Relaxed crystal structures

Ba3MgTe4 (P63/mmc), relaxed in r2SCAN:
{"group": "P6_3/mmc", "cell": {"a": 4.691, "c": 32.591}, "sites": [["Ba", "2b", 0, 0, 0.25], ["Ba", "4f", "1/3", "2/3", 0.1154], ["Mg", "2a", 0, 0, 0], ["Te", "4f", "1/3", "2/3", 0.5473], ["Te", "4f", "1/3", "2/3", 0.6827]]}

Ba3MgTe4 (P21/m), relaxed in r2SCAN:
{"group": "P2_1/m", "cell": {"a": 9.98, "b": 4.842, "c": 13.756, "beta": 108.13}, "sites": [["Ba", "2e", 0.259, 0.25, 0.0652], ["Ba", "2e", 0.0504, 0.75, 0.3226], ["Ba", "2e", 0.5857, 0.75, 0.3899], ["Mg", "2e", 0.7023, 0.25, 0.1876], ["Te", "2e", 0.9244, 0.25, 0.1083], ["Te", "2e", 0.5453, 0.75, 0.1291], ["Te", "2e", 0.837, 0.25, 0.398], ["Te", "2e", 0.3217, 0.25, 0.342]]}

Ba3MgTe4 (Pnma), relaxed in r2SCAN:
{"group": "Pnma", "cell": {"a": 9.268, "b": 12.265, "c": 11.009}, "sites": [["Ba", "8d", 0.0148, 0.5341, 0.2167], ["Ba", "4c", 0.1072, 0.25, 0.4538], ["Mg", "4c", 0.1844, 0.25, 0.0026], ["Te", "4c", 0.9525, 0.25, 0.1623], ["Te", "4c", 0.2178, 0.25, 0.744], ["Te", "8d", 0.2944, 0.0382, 0.0137]]}

Ba3MgTe4 (Pnma), relaxed in r2SCAN:
{"group": "Pnma", "cell": {"a": 17.225, "b": 4.813, "c": 15.953}, "sites": [["Ba", "4c", 0.0602, 0.25, 0.3904], ["Ba", "4c", 0.4507, 0.25, 0.3753], ["Ba", "4c", 0.2249, 0.75, 0.1368], ["Mg", "4c", 0.2497, 0.75, 0.4097], ["Te", "4c", 0.0392, 0.75, 0.242], ["Te", "4c", 0.2543, 0.25, 0.3093], ["Te", "4c", 0.1348, 0.75, 0.5331], ["Te", "4c", 0.3774, 0.75, 0.5145]]}

Ba3MgTe4 (P21/m), relaxed in r2SCAN:
{"group": "P2_1/m", "cell": {"a": 9.975, "b": 4.842, "c": 65.847, "beta": 94.88}, "sites": [["Ba", "2e", 0.765, 0.25, 0.012], ["Ba", "2e", 0.3333, 0.25, 0.1334], ["Ba", "2e", 0.8297, 0.75, 0.1576], ["Ba", "2e", 0.3945, 0.75, 0.2785], ["Ba", "2e", 0.6259, 0.75, 0.0832], ["Ba", "2e", 0.114, 0.75, 0.0623], ["Ba", "2e", 0.0484, 0.25, 0.2285], ["Ba", "2e", 0.5375, 0.25, 0.2078], ["Ba", "2e", 0.9459, 0.25, 0.3041], ["Ba", "2e", 0.2936, 0.75, 0.3574], ["Ba", "2e", 0.8011, 0.75, 0.3679], ["Ba", "2e", 0.578, 0.25, 0.4207], ["Ba", "2e", 0.0823, 0.25, 0.4175], ["Ba", "2e", 0.3584, 0.75, 0.472], ["Ba", "2e", 0.8609, 0.75, 0.4737], ["Mg", "2e", 0.3944, 0.25, 0.0388], ["Mg", "2e", 0.9325, 0.25, 0.1068], ["Mg", "2e", 0.2304, 0.75, 0.1841], ["Mg", "2e", 0.7685, 0.75, 0.2526], ["Mg", "2e", 0.5664, 0.25, 0.327], ["Te", "2e", 0.1328, 0.25, 0.0209], ["Te", "2e", 0.6911, 0.25, 0.1246], ["Te", "2e", 0.4723, 0.75, 0.1663], ["Te", "2e", 0.0322, 0.75, 0.2702], ["Te", "2e", 0.5237, 0.75, 0.0285], ["Te", "2e", 0.0733, 0.75, 0.117], ["Te", "2e", 0.0895, 0.25, 0.1739], ["Te", "2e", 0.6388, 0.25, 0.2623], ["Te", "2e", 0.3605, 0.25, 0.0802], ["Te", "2e", 0.8521, 0.25, 0.0653], ["Te", "2e", 0.3102, 0.75, 0.2255], ["Te", "2e", 0.8027, 0.75, 0.211], ["Te", "2e", 0.3004, 0.25, 0.3129], ["Te", "2e", 0.6951, 0.75, 0.3159], ["Te", "2e", 0.5504, 0.25, 0.3687], ["Te", "2e", 0.0394, 0.25, 0.3616], ["Te", "2e", 0.328, 0.75, 0.4169], ["Te", "2e", 0.8313, 0.75, 0.4204], ["Te", "2e", 0.6099, 0.25, 0.474], ["Te", "2e", 0.1096, 0.25, 0.4722]]}

Ba3MgTe4 (Pnma), relaxed in r2SCAN:
{"group": "Pnma", "cell": {"a": 19.041, "b": 4.872, "c": 13.749}, "sites": [["Ba", "4c", 0.1869, 0.25, 0.3295], ["Ba", "4c", 0.0604, 0.25, 0.6686], ["Ba", "4c", 0.9092, 0.25, 0.9762], ["Mg", "4c", 0.2663, 0.25, 0.0429], ["Te", "4c", 0.2471, 0.75, 0.1432], ["Te", "4c", 0.0973, 0.75, 0.4773], ["Te", "4c", 0.9727, 0.75, 0.8136], ["Te", "4c", 0.1726, 0.25, 0.8921]]}

Ba2MgTe3 (Pnma), relaxed in r2SCAN:
{"group": "Pnma", "cell": {"a": 13.436, "b": 4.763, "c": 14.299}, "sites": [["Ba", "4c", 0.176, 0.25, 0.4926], ["Ba", "4c", 0.511, 0.25, 0.6769], ["Mg", "4c", 0.2523, 0.25, 0.2044], ["Te", "4c", 0.1274, 0.25, 0.0531], ["Te", "4c", 0.4468, 0.25, 0.1392], ["Te", "4c", 0.2798, 0.25, 0.806]]}

Ba3MgTe4 (P-421c), relaxed in r2SCAN:
{"group": "P-42_1c", "cell": {"a": 8.414, "c": 8.555}, "sites": [["Ba", "2b", 0, 0, 0.5], ["Ba", "4d", 0, 0.5, 0.0568], ["Mg", "2a", 0, 0, 0], ["Te", "8e", 0.2163, 0.1772, 0.1889]]}

Ba3MgTe4 (P2/m), relaxed in r2SCAN:
{"group": "P2/m", "cell": {"a": 8.681, "b": 4.847, "c": 16.182, "beta": 98.76}, "sites": [["Ba", "1c", 0, 0, 0.5], ["Ba", "1h", 0.5, 0.5, 0.5], ["Ba", "2m", 0.5886, 0, 0.2356], ["Ba", "2n", 0.0879, 0.5, 0.2476], ["Mg", "2m", 0.1937, 0, 0.0542], ["Te", "2m", 0.9026, 0, 0.117], ["Te", "2n", 0.3618, 0.5, 0.112], ["Te", "2m", 0.2979, 0, 0.3717], ["Te", "2n", 0.7894, 0.5, 0.3699]]}

Ba3MgTe4 (Pnma), relaxed in r2SCAN:
{"group": "Pnma", "cell": {"a": 8.418, "b": 4.899, "c": 32.038}, "sites": [["Ba", "4c", 0.7517, 0.25, -0.0001], ["Ba", "4c", 0.4247, 0.25, 0.1311], ["Ba", "4c", 0.9139, 0.75, 0.1291], ["Mg", "4c", 0.0995, 0.25, 0.2272], ["Te", "4c", 0.0868, 0.25, 0.0653], ["Te", "4c", 0.5816, 0.75, 0.0648], ["Te", "4c", 0.7727, 0.25, 0.1971], ["Te", "4c", 0.2411, 0.75, 0.1927]]}

Ba3MgTe4 (P21/m), relaxed in r2SCAN+rVV10:
{"group": "P2_1/m", "cell": {"a": 9.909, "b": 4.811, "c": 13.643, "beta": 108.1}, "sites": [["Ba", "2e", 0.2595, 0.25, 0.0658], ["Ba", "2e", 0.0501, 0.75, 0.3213], ["Ba", "2e", 0.5865, 0.75, 0.3905], ["Mg", "2e", 0.7022, 0.25, 0.1878], ["Te", "2e", 0.9254, 0.25, 0.1081], ["Te", "2e", 0.5446, 0.75, 0.1284], ["Te", "2e", 0.8386, 0.25, 0.3993], ["Te", "2e", 0.322, 0.25, 0.3413]]}

Ba3MgTe4 (P21/m), relaxed in r2SCAN:
{"group": "P2_1/m", "cell": {"a": 9.98, "b": 4.84, "c": 39.613, "beta": 96.33}, "sites": [["Ba", "2e", 0.0618, 0.25, 0.3528], ["Ba", "2e", 0.1423, 0.25, 0.5408], ["Ba", "2e", 0.2679, 0.25, 0.0202], ["Ba", "2e", 0.3752, 0.25, 0.8961], ["Ba", "2e", 0.5692, 0.25, 0.3706], ["Ba", "2e", 0.6491, 0.25, 0.5481], ["Ba", "2e", 0.6588, 0.25, 0.7358], ["Ba", "2e", 0.859, 0.25, 0.2217], ["Ba", "2e", 0.8594, 0.25, 0.8617], ["Mg", "2e", 0.2498, 0.25, 0.6973], ["Mg", "2e", 0.4517, 0.25, 0.1785], ["Mg", "2e", 0.9011, 0.25, 0.0642], ["Te", "2e", 0.0024, 0.25, 0.7211], ["Te", "2e", 0.1025, 0.25, 0.4505], ["Te", "2e", 0.1796, 0.25, 0.6279], ["Te", "2e", 0.2106, 0.25, 0.2077], ["Te", "2e", 0.3637, 0.25, 0.1091], ["Te", "2e", 0.4061, 0.25, 0.8053], ["Te", "2e", 0.6058, 0.25, 0.4584], ["Te", "2e", 0.6073, 0.25, 0.284], ["Te", "2e", 0.6364, 0.25, 0.0347], ["Te", "2e", 0.6776, 0.25, 0.6406], ["Te", "2e", 0.875, 0.25, 0.1333], ["Te", "2e", 0.9711, 0.25, 0.9527]]}
